Relaxed structures from a DFT study of Ge on Si's site next to Zn on Si's site in Si (Fd-3m)

They can include metastable forms, forms that only their symmetry keeps from distorting, and reference structures, such as a clean host or a free molecule. Many lattices were held, and may come from another functional. Learned potentials proposed many of the starting structures, and made any amorphous part.

A supercell with the defect (1 Ge, 214 Si and 1 Zn atoms, net moment 2 μB), relaxed in HSE06:
216
Lattice="16.3327 0 0 0 0 16.3327 0 -16.3327 0" pbc="T T T"
Si 0.684 -15.658 0.674
Si 6.118 -15.656 0.674
Si 11.57 -15.657 0.679
Si 3.399 -12.937 0.674
Si 8.845 -12.933 0.679
Si 14.294 -12.933 0.678
Si 0.68 -10.21 0.681
Si 6.122 -10.21 0.679
Si 11.567 -10.213 0.683
Si 3.398 -7.485 0.679
Si 8.842 -7.488 0.683
Si 14.285 -7.5 0.692
Si 0.669 -4.791 0.71
Si 6.122 -4.761 0.678
Si 11.555 -4.769 0.692
Si 14.263 -2.053 0.71
Si 3.397 -2.038 0.673
Si 8.845 -2.042 0.681
Si 4.762 -14.293 2.036
Si 10.208 -14.292 2.039
Si 15.652 -14.291 2.043
Si 2.043 -11.572 2.038
Si 7.485 -11.569 2.04
Si 12.93 -11.573 2.042
Si 15.651 -8.855 2.048
Si 4.763 -8.847 2.039
Si 10.207 -8.848 2.043
Si 7.482 -6.125 2.042
Si 12.927 -6.128 2.045
Si 4.764 -3.402 2.042
Si 10.199 -3.404 2.048
Si 2.039 -0.683 2.043
Si 7.483 -0.679 2.038
Si 2.039 -6.145 2.062
Si 15.646 -3.409 2.055
Si 12.91 -0.683 2.062
Si 3.402 -15.653 3.401
Si 8.846 -15.653 3.4
Si 14.292 -15.656 3.402
Si 0.684 -12.93 3.404
Si 6.123 -12.931 3.398
Si 11.569 -12.933 3.402
Si 3.402 -10.209 3.4
Si 8.846 -10.209 3.402
Si 14.289 -10.213 3.406
Si 0.676 -7.499 3.416
Si 6.122 -7.486 3.402
Si 11.567 -7.488 3.406
Si 3.399 -4.763 3.402
Si 8.841 -4.766 3.406
Si 14.286 -4.769 3.412
Si 0.678 -2.044 3.405
Si 6.125 -2.038 3.403
Si 11.556 -2.046 3.416
Si 2.044 -14.291 4.763
Si 7.488 -14.289 4.759
Si 12.932 -14.291 4.763
Si 4.766 -11.567 4.759
Si 10.209 -11.569 4.763
Si 15.651 -11.57 4.765
Si 2.044 -8.851 4.767
Si 7.486 -8.846 4.763
Si 12.93 -8.848 4.766
Si 4.764 -6.123 4.763
Si 10.207 -6.125 4.766
Si 15.651 -6.128 4.769
Si 2.042 -3.402 4.766
Si 7.485 -3.404 4.765
Si 12.927 -3.404 4.769
Si 4.764 -0.679 4.763
Si 10.204 -0.678 4.767
Si 15.653 -0.68 4.766
Si 0.682 -15.651 6.125
Si 11.57 -15.652 6.124
Si 6.128 -15.65 6.12
Si 3.405 -12.927 6.121
Si 8.848 -12.93 6.123
Si 14.292 -12.931 6.125
Si 0.683 -10.207 6.122
Si 6.125 -10.207 6.123
Si 11.569 -10.209 6.127
Si 3.403 -7.484 6.124
Si 8.846 -7.486 6.127
Si 14.29 -7.487 6.13
Si 0.68 -4.764 6.126
Si 6.124 -4.763 6.125
Si 11.567 -4.765 6.13
Si 3.403 -2.04 6.125
Si 8.848 -2.039 6.122
Si 14.29 -2.042 6.126
Si 4.768 -14.287 7.479
Si 10.212 -14.289 7.484
Si 15.656 -14.287 7.484
Si 2.046 -11.56 7.476
Si 7.489 -11.566 7.484
Si 12.932 -11.568 7.487
Si 4.766 -8.842 7.484
Si 10.21 -8.845 7.487
Si 15.651 -8.849 7.486
Si 2.044 -6.122 7.487
Si 7.487 -6.122 7.487
Si 12.931 -6.124 7.49
Si 4.768 -3.399 7.484
Si 10.205 -3.404 7.486
Si 15.656 -3.399 7.486
Si 2.046 -0.677 7.486
Si 7.495 -0.676 7.476
Si 12.933 -0.678 7.487
Si 3.41 -15.645 8.841
Si 8.85 -15.649 8.843
Si 14.296 -15.65 8.847
Si 0.685 -12.914 8.832
Si 6.127 -12.927 8.844
Si 11.573 -12.93 8.848
Si 3.406 -10.205 8.843
Si 8.849 -10.206 8.847
Si 0.685 -7.489 8.844
Si 6.125 -7.482 8.848
Si 3.405 -4.759 8.846
Si 14.296 -4.759 8.85
Si 0.683 -2.039 8.847
Si 6.141 -2.037 8.832
Si 11.566 -2.037 8.844
Si 14.292 -10.209 8.851
Si 11.57 -7.484 8.851
Si 8.846 -4.762 8.851
Si 2.047 -14.266 10.182
Si 7.493 -14.286 10.204
Si 12.935 -14.291 10.209
Si 4.769 -11.562 10.204
Si 10.212 -11.566 10.207
Si 15.655 -11.571 10.207
Si 2.044 -8.848 10.208
Si 7.489 -8.842 10.207
Si 12.933 -8.845 10.21
Si 4.764 -6.12 10.209
Si 10.21 -6.122 10.21
Si 15.654 -6.127 10.206
Si 2.057 -3.386 10.209
Si 7.484 -3.399 10.207
Si 12.928 -3.401 10.206
Si 4.789 -0.675 10.182
Si 10.207 -0.678 10.208
Si 15.669 -0.665 10.209
Si 0.715 -15.627 11.544
Si 3.428 -2.007 11.544
Si 6.131 -15.645 11.562
Si 11.565 -15.647 11.569
Si 3.41 -12.924 11.562
Si 8.85 -12.925 11.566
Si 14.297 -12.935 11.573
Si 0.682 -10.209 11.569
Si 6.13 -10.206 11.566
Si 11.572 -10.207 11.57
Si 3.408 -7.49 11.568
Si 8.848 -7.483 11.57
Si 14.294 -7.484 11.575
Si 0.713 -4.774 11.555
Si 6.12 -4.758 11.572
Si 11.571 -4.761 11.575
Si 8.846 -2.04 11.569
Si 14.282 -2.01 11.556
Si 4.789 -14.265 12.925
Si 10.205 -14.288 12.929
Si 15.668 -14.3 12.924
Si 2.045 -11.57 12.927
Si 7.495 -11.56 12.927
Si 12.934 -11.571 12.929
Si 10.203 -8.851 12.929
Si 4.767 -8.85 12.929
Si 15.654 -8.85 12.931
Si 2.048 -6.133 12.932
Si 7.484 -6.121 12.929
Si 12.909 -6.146 12.935
Ge 15.605 -3.451 12.938
Si 4.755 -3.386 12.923
Si 10.205 -3.401 12.931
Si 7.485 -0.677 12.927
Si 12.922 -0.675 12.933
Si 2.085 -0.637 12.883
Si 8.845 -15.652 14.29
Si 14.3 -15.658 14.286
Si 3.426 -15.629 14.253
Si 0.683 -12.932 14.289
Si 6.14 -12.915 14.287
Si 11.568 -12.93 14.288
Si 3.403 -10.21 14.29
Si 8.848 -10.207 14.29
Si 14.291 -10.21 14.293
Si 0.678 -7.489 14.293
Si 6.125 -7.487 14.288
Si 11.555 -7.5 14.297
Si 3.397 -4.755 14.286
Si 8.845 -4.764 14.293
Si 14.248 -4.807 14.329
Zn 0.766 -1.955 14.282
Si 6.122 -2.039 14.289
Si 11.566 -2.044 14.293
Si 2.048 -14.302 15.635
Si 7.483 -14.291 15.649
Si 4.764 -11.571 15.649
Si 15.655 -11.571 15.649
Si 7.484 -3.399 15.65
Si 4.753 -0.674 15.635
Si 12.931 -14.292 15.652
Si 10.206 -11.57 15.654
Si 12.927 -8.853 15.654
Si 2.041 -8.849 15.651
Si 7.484 -8.848 15.654
Si 4.763 -6.124 15.652
Si 10.202 -6.128 15.654
Si 15.646 -6.144 15.667
Si 2.043 -3.464 15.714
Si 12.911 -3.409 15.667
Si 10.205 -0.681 15.651
Si 15.591 -0.678 15.714

A supercell with the defect (1 Ge, 214 Si and 1 Zn atoms), relaxed in HSE06:
216
Lattice="16.3327 0 0 0 0 16.3327 0 -16.3327 0" pbc="T T T"
Si 11.575 -15.655 0.675
Si 0.684 -15.65 0.684
Si 6.132 -15.648 0.681
Si 3.409 -12.919 0.682
Si 8.85 -12.931 0.678
Si 14.294 -12.933 0.675
Si 0.683 -10.209 0.678
Si 6.126 -10.206 0.683
Si 11.571 -10.212 0.678
Si 3.4 -7.484 0.688
Si 8.845 -7.487 0.682
Si 14.289 -7.496 0.683
Si 0.68 -4.766 0.685
Si 6.121 -4.764 0.687
Si 11.562 -4.771 0.686
Si 3.404 -2.041 0.684
Si 8.85 -2.044 0.677
Si 14.29 -2.044 0.684
Si 4.769 -14.285 2.038
Si 10.212 -14.291 2.037
Si 15.652 -14.289 2.042
Si 2.045 -11.555 2.039
Si 7.487 -11.568 2.041
Si 12.931 -11.571 2.038
Si 4.762 -8.842 2.047
Si 10.207 -8.849 2.041
Si 15.651 -8.848 2.045
Si 7.48 -6.124 2.046
Si 12.929 -6.131 2.042
Si 4.759 -3.401 2.049
Si 10.195 -3.406 2.036
Si 15.653 -3.403 2.045
Si 2.044 -0.68 2.044
Si 7.495 -0.676 2.033
Si 12.929 -0.68 2.041
Si 2.04 -6.12 2.052
Si 14.294 -15.654 3.402
Si 3.409 -15.644 3.394
Si 8.847 -15.647 3.395
Si 0.685 -12.914 3.388
Si 6.125 -12.923 3.403
Si 11.571 -12.93 3.398
Si 3.402 -10.196 3.41
Si 8.845 -10.206 3.402
Si 14.291 -10.209 3.402
Si 0.676 -7.478 3.409
Si 6.119 -7.48 3.409
Si 11.567 -7.488 3.405
Si 3.391 -4.752 3.418
Si 8.839 -4.763 3.408
Si 14.286 -4.764 3.4
Si 0.678 -2.038 3.404
Si 6.138 -2.038 3.388
Si 11.547 -2.041 3.381
Si 2.044 -14.269 4.739
Si 12.895 -3.404 4.731
Si 4.785 -0.671 4.741
Si 7.49 -14.285 4.759
Si 12.931 -14.292 4.76
Si 4.763 -11.56 4.766
Si 10.21 -11.567 4.76
Si 15.656 -11.566 4.76
Si 2.038 -8.832 4.774
Si 7.48 -8.843 4.765
Si 12.931 -8.845 4.764
Si 4.753 -6.114 4.773
Si 10.201 -6.126 4.765
Si 15.65 -6.107 4.775
Si 2.034 -3.38 4.789
Si 7.477 -3.399 4.769
Si 10.198 -0.681 4.753
Si 15.653 -0.678 4.767
Si 0.716 -15.64 6.091
Si 6.132 -15.644 6.118
Si 11.554 -15.647 6.111
Si 3.408 -12.928 6.121
Si 8.845 -12.92 6.12
Si 14.295 -12.93 6.118
Si 0.681 -10.205 6.127
Si 6.118 -10.195 6.127
Si 11.568 -10.207 6.123
Si 3.386 -7.459 6.14
Si 8.84 -7.485 6.126
Si 14.289 -7.481 6.127
Si 6.11 -4.753 6.136
Si 11.564 -4.766 6.121
Si 14.252 -2.056 6.078
Si 3.42 -2 6.107
Si 8.845 -2.04 6.124
Si 0.65 -4.72 6.154
Si 4.789 -14.27 7.484
Si 10.201 -14.289 7.48
Si 15.677 -14.291 7.457
Si 2.046 -11.569 7.483
Si 7.487 -11.555 7.482
Si 12.937 -11.567 7.481
Si 10.201 -8.851 7.484
Si 4.753 -8.832 7.49
Si 15.654 -8.84 7.488
Si 2.021 -6.082 7.507
Si 7.477 -6.12 7.488
Si 12.905 -6.143 7.489
Si 4.739 -3.38 7.494
Si 10.202 -3.407 7.482
Si 15.545 -3.368 7.497
Si 7.482 -0.68 7.483
Si 12.903 -0.696 7.453
Si 2.064 -0.627 7.462
Zn 0.81 -2.138 8.719
Si 8.844 -15.651 8.844
Si 14.291 -15.665 8.772
Si 3.436 -15.64 8.811
Si 0.686 -12.934 8.842
Si 6.139 -12.914 8.842
Si 11.577 -12.938 8.833
Si 3.401 -10.205 8.847
Si 8.848 -10.209 8.844
Si 14.293 -10.207 8.846
Si 11.555 -7.5 8.847
Si 8.843 -4.766 8.848
Si 14.263 -4.783 8.83
Si 6.123 -2.038 8.85
Si 11.562 -2.046 8.844
Si 0.676 -7.475 8.852
Si 6.118 -7.479 8.85
Si 3.373 -4.718 8.878
Si 2.071 -14.291 10.183
Si 7.485 -14.289 10.206
Si 12.94 -14.308 10.202
Si 4.767 -11.566 10.204
Si 10.215 -11.573 10.207
Si 15.661 -11.569 10.2
Si 2.04 -8.843 10.207
Si 7.482 -8.848 10.209
Si 12.932 -8.846 10.207
Si 4.752 -6.106 10.21
Si 10.195 -6.138 10.208
Si 15.65 -6.109 10.21
Si 7.483 -3.403 10.208
Si 12.898 -3.436 10.202
Si 4.76 -0.677 10.207
Si 10.201 -0.686 10.203
Si 2.031 -3.368 10.315
Ge 15.562 -0.661 10.293
Si 0.755 -15.666 11.569
Si 6.126 -15.654 11.567
Si 11.575 -15.668 11.558
Si 3.41 -12.929 11.565
Si 8.853 -12.934 11.564
Si 14.308 -12.946 11.552
Si 0.682 -10.207 11.568
Si 6.124 -10.209 11.568
Si 11.578 -10.214 11.565
Si 3.399 -7.48 11.57
Si 8.843 -7.496 11.572
Si 14.295 -7.482 11.566
Si 0.697 -4.783 11.597
Si 6.127 -4.763 11.575
Si 11.548 -4.782 11.575
Si 3.449 -2.056 11.607
Si 14.25 -2.126 11.612
Si 8.844 -2.044 11.571
Si 4.767 -14.292 12.928
Si 10.214 -14.295 12.926
Si 15.658 -14.307 12.92
Si 2.045 -11.569 12.924
Si 7.489 -11.571 12.927
Si 12.938 -11.582 12.922
Si 10.211 -8.854 12.928
Si 4.763 -8.844 12.928
Si 15.653 -8.846 12.928
Si 7.486 -6.13 12.932
Si 12.928 -6.131 12.931
Si 10.198 -3.41 12.933
Si 7.486 -0.681 12.931
Si 12.915 -0.686 12.946
Si 2.039 -6.143 12.955
Si 4.796 -3.403 12.965
Si 15.659 -3.437 12.963
Si 2.075 -0.696 12.957
Si 8.852 -15.655 14.286
Si 14.302 -15.666 14.286
Si 3.418 -15.647 14.307
Si 0.693 -12.938 14.284
Si 6.129 -12.931 14.289
Si 11.577 -12.936 14.284
Si 3.403 -10.207 14.29
Si 8.85 -10.211 14.29
Si 14.296 -10.215 14.282
Si 0.681 -7.5 14.305
Si 6.123 -7.486 14.293
Si 11.57 -7.494 14.291
Si 3.406 -4.766 14.296
Si 8.842 -4.769 14.296
Si 14.283 -4.782 14.311
Si 11.56 -2.057 14.299
Si 0.684 -2.046 14.298
Si 6.145 -2.041 14.313
Si 7.491 -14.291 15.649
Si 12.935 -14.294 15.647
Si 4.768 -11.565 15.649
Si 10.211 -11.573 15.65
Si 15.653 -11.574 15.645
Si 12.932 -8.856 15.648
Si 2.048 -14.288 15.658
Si 2.043 -8.851 15.66
Si 7.486 -8.848 15.653
Si 4.763 -6.126 15.66
Si 10.207 -6.13 15.651
Si 15.653 -6.137 15.664
Si 2.045 -3.407 15.659
Si 7.492 -3.407 15.665
Si 12.926 -3.41 15.663
Si 4.774 -0.681 15.663
Si 10.208 -0.679 15.652
Si 15.658 -0.686 15.66
